Relaxed structures from a DFT study of these cases:
- dicarbonyl(cyclopentadienyl)(ethyl)ruthenium adsorbed on amorphous Al2O3 with 7.2 OH per nm²
- the reaction O-H* + RuCpEt(CO)2 → O-RuEt(CO)2* + CpH (RuCpEt(CO)2 = dicarbonyl(cyclopentadienyl)(ethyl)ruthenium) on amorphous Al2O3 with 7.2 OH per nm²
- the reaction O-H* + RuCpEt(CO)2 → O-Ru(C5H5)(CO)2* + C2H6 (RuCpEt(CO)2 = dicarbonyl(cyclopentadienyl)(ethyl)ruthenium) on amorphous Al2O3 with 7.2 OH per nm²
- the reaction RuCpEt(CO)2 → Ru(C5H5)Et(CO)* + CO (RuCpEt(CO)2 = dicarbonyl(cyclopentadienyl)(ethyl)ruthenium) on amorphous Al2O3 with 7.2 OH per nm²

They can include metastable forms and reference structures, such as a clean host or a free molecule. Learned potentials proposed many of the starting structures, and made any amorphous part.

A slab (Al36C4H18O63Ru), relaxed in r2SCAN+rVV10 with the first 52 atoms held:
122
Lattice="10.3634 0 0 -0.0736 10.699 0 0 0 32.5" pbc="T T F"
H 0.559 4.656 6
H 9.607 0.713 6.198
H 5.632 10.403 6.731
O 0.467 5.129 6.828
O 9.748 10.666 6.761
H 9.216 6.821 7.071
O 5.081 10.394 7.52
H 5.85 3.325 7.611
H 1.074 0.032 7.696
O 8.667 6.339 7.703
O 9.895 2.857 7.856
O 7.309 9.059 7.923
O 7.394 1.112 8.008
O 5.21 2.731 8.013
O 2.407 3.369 8.13
Al 9.449 4.684 8.081
Al 1.776 5.05 8.104
O 2.843 6.349 8.106
Al 8.641 10.293 8.097
O 1.708 0.529 8.281
Al 1.059 2.227 8.485
Al 5.694 1.061 8.626
O 7.882 4.029 8.639
O 9.609 8.793 8.656
Al 8.473 2.212 8.85
Al 5.698 9.097 8.78
Al 8.071 7.672 8.858
O 3.776 9.044 9.201
Al 3.864 3.176 9.336
O 0.419 4.942 9.326
O 9.387 0.712 9.424
Al 3.141 7.388 9.432
O 4.031 1.361 9.509
O 6.329 7.542 9.528
Al 2.936 10.63 9.5
O 5.972 10.427 9.972
Al 6.879 4.149 10.114
O 0.801 2.328 10.245
O 5.134 4.168 10.174
Al 10.305 8.272 10.16
O 1.593 7.613 10.329
O 9.011 7.104 10.36
O 7.605 2.534 10.503
O 2.728 4.054 10.619
Al 0.226 0.58 10.739
O 4.096 6.629 10.674
Al 0.954 4.024 10.782
O 1.936 10.629 10.955
O 7.274 5.504 11.122
Al 5.875 6.843 11.183
O 9.971 9.604 11.252
Al 4.009 4.947 11.604
Al 8.887 5.935 11.696
Al 5.936 10.137 11.67
O 10.062 4.556 11.962
Al 8.067 1.791 12.061
Al 1.972 7.265 12.081
O 9.814 1.368 12.209
O 6.341 8.415 12.183
O 7.188 0.373 12.461
O 2.46 5.643 12.562
O 5.226 5.951 12.614
O 4.427 10.528 12.584
O 0.255 7.44 12.679
Al 2.546 10.377 12.689
O 4.505 3.551 12.78
Al 10.055 9.141 12.895
O 2.733 8.521 13.063
O 7.601 3.046 13.187
O 2.309 1.403 13.343
O 8.618 5.938 13.506
O 0.868 10.21 13.541
Al 0.413 1.205 13.715
Al 3.479 2.58 13.832
Al 5.999 3.277 13.795
Al 9.705 4.388 13.814
Al 7.029 8.52 13.845
O 8.787 8.64 13.983
Al 5.084 0.111 14.266
Al 2.268 5.34 14.3
Al 5.122 6.122 14.313
O 0.303 2.922 14.352
O 5.024 1.86 14.515
Al 9.942 7.059 14.468
O 0.56 5.547 14.553
H 1.247 3.247 14.688
O 2.614 3.729 14.807
O 6.473 7.143 14.788
O 6.521 9.991 14.769
O 9.426 0.906 14.942
O 6.041 4.695 14.904
O 3.478 6.558 14.862
Al 2.821 8.313 14.928
Al 7.628 5.627 15.07
O 3.702 9.927 15.09
O 0.962 8.079 15.228
O 8.657 4.153 15.313
Al 7.982 10.681 15.583
Al 9.149 2.519 15.825
O 8.829 6.743 15.94
H 0.65 8.685 15.911
H 1.681 0.286 16.251
O 7.578 1.596 16.273
H 8.521 7.588 16.327
O 8.397 9.436 16.734
H 6.861 1.897 16.837
O 3.075 8.327 16.78
Ru 3.807 10.196 17.192
C 2.002 0.41 17.293
O 10.082 2.553 17.274
C 4.632 1.15 17.394
H 2.78 7.651 17.39
H 2.08 1.475 17.493
O 5.086 2.191 17.622
H 0.016 3.405 17.594
H 8.774 9.687 17.578
H 0.815 9.396 18.068
H 0.09 0.294 18.187
C 0.971 10.46 18.264
C 3.95 10.063 19.02
H 1.307 10.562 19.297
O 4.063 9.956 20.161

A slab (Al36H14O61), relaxed in r2SCAN+rVV10 with the first 52 atoms held:
111
Lattice="10.3634 0 0 -0.0736 10.699 0 0 0 32.5" pbc="T T F"
H 0.559 4.656 6
H 9.607 0.713 6.198
H 5.632 10.403 6.731
O 0.467 5.129 6.828
O 9.748 10.666 6.761
H 9.216 6.821 7.071
O 5.081 10.394 7.52
H 5.85 3.325 7.611
H 1.074 0.032 7.696
O 8.667 6.339 7.703
O 9.895 2.857 7.856
O 7.309 9.059 7.923
O 7.394 1.112 8.008
O 5.21 2.731 8.013
O 2.407 3.369 8.13
Al 9.449 4.684 8.081
Al 1.776 5.05 8.104
O 2.843 6.349 8.106
Al 8.641 10.293 8.097
O 1.708 0.529 8.281
Al 1.059 2.227 8.485
Al 5.694 1.061 8.626
O 7.882 4.029 8.639
O 9.609 8.793 8.656
Al 8.473 2.212 8.85
Al 5.698 9.097 8.78
Al 8.071 7.672 8.858
O 3.776 9.044 9.201
Al 3.864 3.176 9.336
O 0.419 4.942 9.326
O 9.387 0.712 9.424
Al 3.141 7.388 9.432
O 4.031 1.361 9.509
O 6.329 7.542 9.528
Al 2.936 10.63 9.5
O 5.972 10.427 9.972
Al 6.879 4.149 10.114
O 0.801 2.328 10.245
O 5.134 4.168 10.174
Al 10.305 8.272 10.16
O 1.593 7.613 10.329
O 9.011 7.104 10.36
O 7.605 2.534 10.503
O 2.728 4.054 10.619
Al 0.226 0.58 10.739
O 4.096 6.629 10.674
Al 0.954 4.024 10.782
O 1.936 10.629 10.955
O 7.274 5.504 11.122
Al 5.875 6.843 11.183
O 9.971 9.604 11.252
Al 4.009 4.947 11.604
Al 5.887 10.123 11.642
Al 8.892 5.934 11.701
O 10.056 4.548 11.954
Al 8.014 1.818 12.089
Al 1.987 7.267 12.084
O 9.743 1.33 12.21
O 6.37 8.449 12.192
O 4.387 10.535 12.499
O 6.888 0.554 12.577
O 2.476 5.65 12.569
O 5.235 5.972 12.621
O 0.266 7.422 12.663
Al 2.552 10.396 12.688
O 4.512 3.569 12.77
Al 10.094 9.123 12.898
O 2.732 8.534 13.064
O 7.629 3.124 13.18
O 2.307 1.428 13.323
O 8.613 5.927 13.512
O 0.877 10.226 13.533
Al 0.398 1.206 13.71
Al 3.492 2.588 13.832
Al 6.01 3.334 13.782
Al 9.676 4.362 13.81
Al 7.061 8.505 13.871
Al 5.343 0.234 14.043
O 8.813 8.62 13.963
O 0.304 2.916 14.338
Al 2.268 5.354 14.313
Al 5.128 6.141 14.326
O 5.07 1.912 14.497
O 0.548 5.513 14.535
Al 9.957 7.039 14.461
H 1.246 3.25 14.656
O 2.624 3.738 14.8
O 6.489 7.144 14.806
O 6.617 9.989 14.785
O 9.396 0.923 14.92
O 6.045 4.715 14.919
O 3.491 6.569 14.88
Al 2.845 8.336 14.935
O 3.882 9.99 14.905
Al 7.642 5.627 15.094
O 0.978 8.046 15.174
O 8.656 4.136 15.342
Al 8.044 10.65 15.649
Al 9.165 2.509 15.863
O 8.854 6.739 15.943
H 3.887 10.067 15.876
H 0.819 8.393 16.061
H 8.57 7.584 16.349
O 7.603 1.558 16.355
O 3.008 8.62 16.69
O 8.495 9.418 16.787
H 6.983 1.771 17.052
O 10.121 2.456 17.285
H 3.014 7.88 17.295
H 0.295 3.2 17.552
H 8.965 9.676 17.581

A slab (Al36C8H24O62Ru), relaxed in r2SCAN+rVV10 with the first 52 atoms held:
131
Lattice="10.3634 0 0 -0.0736 10.699 0 0 0 32.5" pbc="T T F"
H 0.559 4.656 6
H 9.607 0.713 6.198
H 5.632 10.403 6.731
O 0.467 5.129 6.828
O 9.748 10.666 6.761
H 9.216 6.821 7.071
O 5.081 10.394 7.52
H 5.85 3.325 7.611
H 1.074 0.032 7.696
O 8.667 6.339 7.703
O 9.895 2.857 7.856
O 7.309 9.059 7.923
O 7.394 1.112 8.008
O 5.21 2.731 8.013
O 2.407 3.369 8.13
Al 9.449 4.684 8.081
Al 1.776 5.05 8.104
O 2.843 6.349 8.106
Al 8.641 10.293 8.097
O 1.708 0.529 8.281
Al 1.059 2.227 8.485
Al 5.694 1.061 8.626
O 7.882 4.029 8.639
O 9.609 8.793 8.656
Al 8.473 2.212 8.85
Al 5.698 9.097 8.78
Al 8.071 7.672 8.858
O 3.776 9.044 9.201
Al 3.864 3.176 9.336
O 0.419 4.942 9.326
O 9.387 0.712 9.424
Al 3.141 7.388 9.432
O 4.031 1.361 9.509
O 6.329 7.542 9.528
Al 2.936 10.63 9.5
O 5.972 10.427 9.972
Al 6.879 4.149 10.114
O 0.801 2.328 10.245
O 5.134 4.168 10.174
Al 10.305 8.272 10.16
O 1.593 7.613 10.329
O 9.011 7.104 10.36
O 7.605 2.534 10.503
O 2.728 4.054 10.619
Al 0.226 0.58 10.739
O 4.096 6.629 10.674
Al 0.954 4.024 10.782
O 1.936 10.629 10.955
O 7.274 5.504 11.122
Al 5.875 6.843 11.183
O 9.971 9.604 11.252
Al 4.009 4.947 11.604
Al 5.891 10.119 11.638
Al 8.892 5.939 11.704
O 10.05 4.544 11.954
Al 8.017 1.816 12.086
Al 1.984 7.263 12.082
O 9.742 1.319 12.224
O 6.373 8.448 12.192
O 4.385 10.535 12.477
O 6.886 0.561 12.565
O 2.462 5.639 12.557
O 5.232 5.967 12.62
O 0.264 7.415 12.67
Al 2.554 10.383 12.7
O 4.509 3.569 12.763
Al 10.089 9.115 12.895
O 2.736 8.519 13.065
O 7.643 3.115 13.198
O 2.289 1.426 13.308
O 8.604 5.922 13.513
O 0.877 10.207 13.54
Al 0.402 1.184 13.722
Al 3.476 2.586 13.808
Al 6.008 3.338 13.775
Al 9.657 4.367 13.805
Al 7.056 8.511 13.878
Al 5.32 0.238 14.026
O 8.81 8.614 13.959
Al 2.252 5.347 14.299
Al 5.117 6.141 14.325
O 0.267 2.899 14.353
O 5.061 1.918 14.483
O 0.536 5.509 14.541
Al 9.961 7.047 14.487
H 1.221 3.238 14.671
O 2.59 3.723 14.778
O 6.478 7.145 14.799
O 6.589 10.005 14.767
O 6.039 4.713 14.915
O 3.475 6.547 14.863
Al 2.846 8.326 14.942
O 3.819 10.048 14.857
O 9.419 0.879 14.98
Al 7.629 5.638 15.094
O 0.993 8.036 15.223
O 8.647 4.144 15.36
Al 7.999 10.642 15.681
Al 9.167 2.504 15.801
H 3.759 10.162 15.824
O 8.832 6.748 15.947
H 0.786 8.47 16.07
H 8.504 7.598 16.322
O 7.624 1.583 16.37
H 3.9 1.753 16.525
O 3.194 8.615 16.655
O 8.274 9.353 16.791
H 6.933 1.843 16.981
O 10.221 2.665 17.203
H 2.796 8.078 17.339
H 9.02 9.397 17.396
C 3.524 1.908 17.523
H 2.925 4.034 17.46
H 10.193 3.533 17.614
O 0.534 9.379 17.733
C 0.781 10.526 17.893
C 3.047 3.132 18.043
Ru 1.352 1.497 18.291
H 3.648 10.6 18.503
C 3.427 0.938 18.574
H 9.25 1.584 19.223
C 2.71 2.968 19.409
C 2.937 1.595 19.753
C 10.196 1.552 19.774
H 2.34 3.736 20.071
H 10.308 2.52 20.276
H 9.932 10.16 20.333
H 2.841 1.155 20.732
C 10.164 0.435 20.801
H 0.732 0.371 21.367
H 9.356 0.582 21.529

A slab (Al36C8H24O62Ru), relaxed in r2SCAN+rVV10 with the first 52 atoms held:
131
Lattice="10.3634 0 0 -0.0736 10.699 0 0 0 32.5" pbc="T T F"
H 0.559 4.656 6
H 9.607 0.713 6.198
H 5.632 10.403 6.731
O 0.467 5.129 6.828
O 9.748 10.666 6.761
H 9.216 6.821 7.071
O 5.081 10.394 7.52
H 5.85 3.325 7.611
H 1.074 0.032 7.696
O 8.667 6.339 7.703
O 9.895 2.857 7.856
O 7.309 9.059 7.923
O 7.394 1.112 8.008
O 5.21 2.731 8.013
O 2.407 3.369 8.13
Al 9.449 4.684 8.081
Al 1.776 5.05 8.104
O 2.843 6.349 8.106
Al 8.641 10.293 8.097
O 1.708 0.529 8.281
Al 1.059 2.227 8.485
Al 5.694 1.061 8.626
O 7.882 4.029 8.639
O 9.609 8.793 8.656
Al 8.473 2.212 8.85
Al 5.698 9.097 8.78
Al 8.071 7.672 8.858
O 3.776 9.044 9.201
Al 3.864 3.176 9.336
O 0.419 4.942 9.326
O 9.387 0.712 9.424
Al 3.141 7.388 9.432
O 4.031 1.361 9.509
O 6.329 7.542 9.528
Al 2.936 10.63 9.5
O 5.972 10.427 9.972
Al 6.879 4.149 10.114
O 0.801 2.328 10.245
O 5.134 4.168 10.174
Al 10.305 8.272 10.16
O 1.593 7.613 10.329
O 9.011 7.104 10.36
O 7.605 2.534 10.503
O 2.728 4.054 10.619
Al 0.226 0.58 10.739
O 4.096 6.629 10.674
Al 0.954 4.024 10.782
O 1.936 10.629 10.955
O 7.274 5.504 11.122
Al 5.875 6.843 11.183
O 9.971 9.604 11.252
Al 4.009 4.947 11.604
Al 5.881 10.116 11.636
Al 8.894 5.93 11.71
O 10.069 4.553 11.962
Al 8.005 1.816 12.09
Al 1.989 7.276 12.079
O 9.723 1.304 12.213
O 6.367 8.45 12.192
O 4.376 10.548 12.471
O 6.863 0.561 12.574
O 2.469 5.645 12.559
O 5.233 5.97 12.62
O 0.283 7.43 12.681
Al 2.547 10.393 12.698
O 4.487 3.602 12.796
Al 10.097 9.132 12.9
O 2.75 8.523 13.067
O 7.607 3.113 13.186
O 2.279 1.45 13.285
O 8.626 5.923 13.518
O 0.888 10.229 13.532
Al 0.371 1.21 13.729
Al 3.494 2.549 13.771
Al 6.007 3.353 13.796
Al 9.699 4.355 13.838
Al 7.067 8.517 13.875
Al 5.342 0.242 14.011
O 8.817 8.613 13.954
Al 2.252 5.399 14.289
Al 5.134 6.157 14.324
O 0.184 2.874 14.374
O 5.053 1.921 14.478
Al 9.962 7.06 14.487
O 0.557 5.524 14.565
O 2.586 3.717 14.796
O 6.493 7.151 14.796
O 6.586 9.998 14.769
O 3.817 10.071 14.849
H 1.647 3.338 14.887
O 6.03 4.725 14.93
O 3.488 6.546 14.871
Al 2.851 8.351 14.943
O 9.427 0.809 14.99
Al 7.646 5.64 15.101
O 1.003 8.054 15.223
O 8.637 4.16 15.372
Al 9.223 2.502 15.73
Al 7.987 10.646 15.698
H 3.763 10.197 15.813
O 8.841 6.768 15.949
H 0.793 8.472 16.078
O 7.608 1.615 16.293
H 8.508 7.616 16.324
H 3.868 1.866 16.477
O 3.214 8.623 16.653
O 8.232 9.355 16.816
H 6.907 1.915 16.874
O 10.192 2.61 17.218
H 2.816 8.078 17.331
H 8.957 9.41 17.444
C 3.495 1.946 17.484
H 2.902 4.085 17.621
O 0.532 9.358 17.758
H 9.856 3.243 17.857
C 0.77 10.506 17.921
C 3.04 3.134 18.116
Ru 1.354 1.481 18.287
H 3.655 10.574 18.307
C 3.441 0.906 18.464
H 8.518 0.994 18.716
C 2.752 2.865 19.47
C 8.99 0.847 19.691
C 2.982 1.468 19.701
C 10.26 1.668 19.828
H 9.121 10.478 19.796
H 10.007 2.74 19.853
H 2.386 3.576 20.195
H 8.248 1.111 20.455
H 2.906 0.955 20.646
H 0.381 1.451 20.783

A slab (Al36C7H18O63Ru), relaxed in r2SCAN+rVV10 with the first 52 atoms held:
125
Lattice="10.3634 0 0 -0.0736 10.699 0 0 0 32.5" pbc="T T F"
H 0.559 4.656 6
H 9.607 0.713 6.198
H 5.632 10.403 6.731
O 0.467 5.129 6.828
O 9.748 10.666 6.761
H 9.216 6.821 7.071
O 5.081 10.394 7.52
H 5.85 3.325 7.611
H 1.074 0.032 7.696
O 8.667 6.339 7.703
O 9.895 2.857 7.856
O 7.309 9.059 7.923
O 7.394 1.112 8.008
O 5.21 2.731 8.013
O 2.407 3.369 8.13
Al 9.449 4.684 8.081
Al 1.776 5.05 8.104
O 2.843 6.349 8.106
Al 8.641 10.293 8.097
O 1.708 0.529 8.281
Al 1.059 2.227 8.485
Al 5.694 1.061 8.626
O 7.882 4.029 8.639
O 9.609 8.793 8.656
Al 8.473 2.212 8.85
Al 5.698 9.097 8.78
Al 8.071 7.672 8.858
O 3.776 9.044 9.201
Al 3.864 3.176 9.336
O 0.419 4.942 9.326
O 9.387 0.712 9.424
Al 3.141 7.388 9.432
O 4.031 1.361 9.509
O 6.329 7.542 9.528
Al 2.936 10.63 9.5
O 5.972 10.427 9.972
Al 6.879 4.149 10.114
O 0.801 2.328 10.245
O 5.134 4.168 10.174
Al 10.305 8.272 10.16
O 1.593 7.613 10.329
O 9.011 7.104 10.36
O 7.605 2.534 10.503
O 2.728 4.054 10.619
Al 0.226 0.58 10.739
O 4.096 6.629 10.674
Al 0.954 4.024 10.782
O 1.936 10.629 10.955
O 7.274 5.504 11.122
Al 5.875 6.843 11.183
O 9.971 9.604 11.252
Al 4.009 4.947 11.604
Al 5.89 10.112 11.638
Al 8.891 5.938 11.707
O 10.052 4.551 11.952
Al 8.011 1.816 12.089
Al 1.987 7.26 12.08
O 9.736 1.321 12.206
O 6.377 8.45 12.204
O 4.389 10.531 12.482
O 6.874 0.556 12.585
O 2.478 5.644 12.572
O 5.231 5.979 12.623
O 0.266 7.415 12.659
Al 2.557 10.397 12.693
O 4.519 3.568 12.753
Al 10.096 9.12 12.898
O 2.735 8.527 13.056
O 7.634 3.122 13.18
O 2.305 1.433 13.312
O 8.606 5.923 13.521
O 0.881 10.223 13.534
Al 0.389 1.202 13.706
Al 3.49 2.596 13.808
Al 6.012 3.341 13.777
Al 9.661 4.358 13.811
Al 7.067 8.516 13.893
Al 5.362 0.253 14.011
O 8.818 8.604 13.957
O 0.307 2.918 14.301
Al 2.269 5.349 14.315
Al 5.128 6.15 14.327
O 5.064 1.919 14.486
O 0.549 5.509 14.54
Al 9.95 7.032 14.454
H 1.225 3.242 14.64
O 2.654 3.742 14.813
O 6.485 7.153 14.825
O 6.608 10.005 14.807
O 9.402 0.913 14.918
O 6.038 4.718 14.905
O 3.487 6.576 14.883
Al 2.842 8.34 14.919
O 3.837 10.034 14.858
Al 7.634 5.626 15.13
O 0.979 8.042 15.174
O 8.652 4.131 15.347
Al 8.086 0.018 15.705
H 3.753 10.19 15.812
Al 9.117 2.49 15.882
O 8.863 6.743 15.949
H 0.772 8.474 16.01
H 8.569 7.586 16.35
O 7.645 1.578 16.452
O 3.034 8.661 16.67
H 3.993 1.806 16.846
O 8.447 9.431 16.811
H 5.374 10.219 17.137
O 10.179 2.539 17.249
H 2.886 7.942 17.284
H 0.354 3.321 17.377
H 8.996 9.674 17.559
C 4.51 1.474 17.733
O 6.825 5.037 17.73
C 5.255 0.269 17.894
C 6.779 3.894 17.866
Ru 6.65 2.072 18.203
C 4.577 2.178 18.975
C 5.778 0.22 19.203
H 4.103 3.123 19.189
C 8.198 2.15 19.261
H 6.311 10.125 19.61
C 5.369 1.419 19.882
O 9.001 2.161 20.078
H 5.584 1.675 20.908
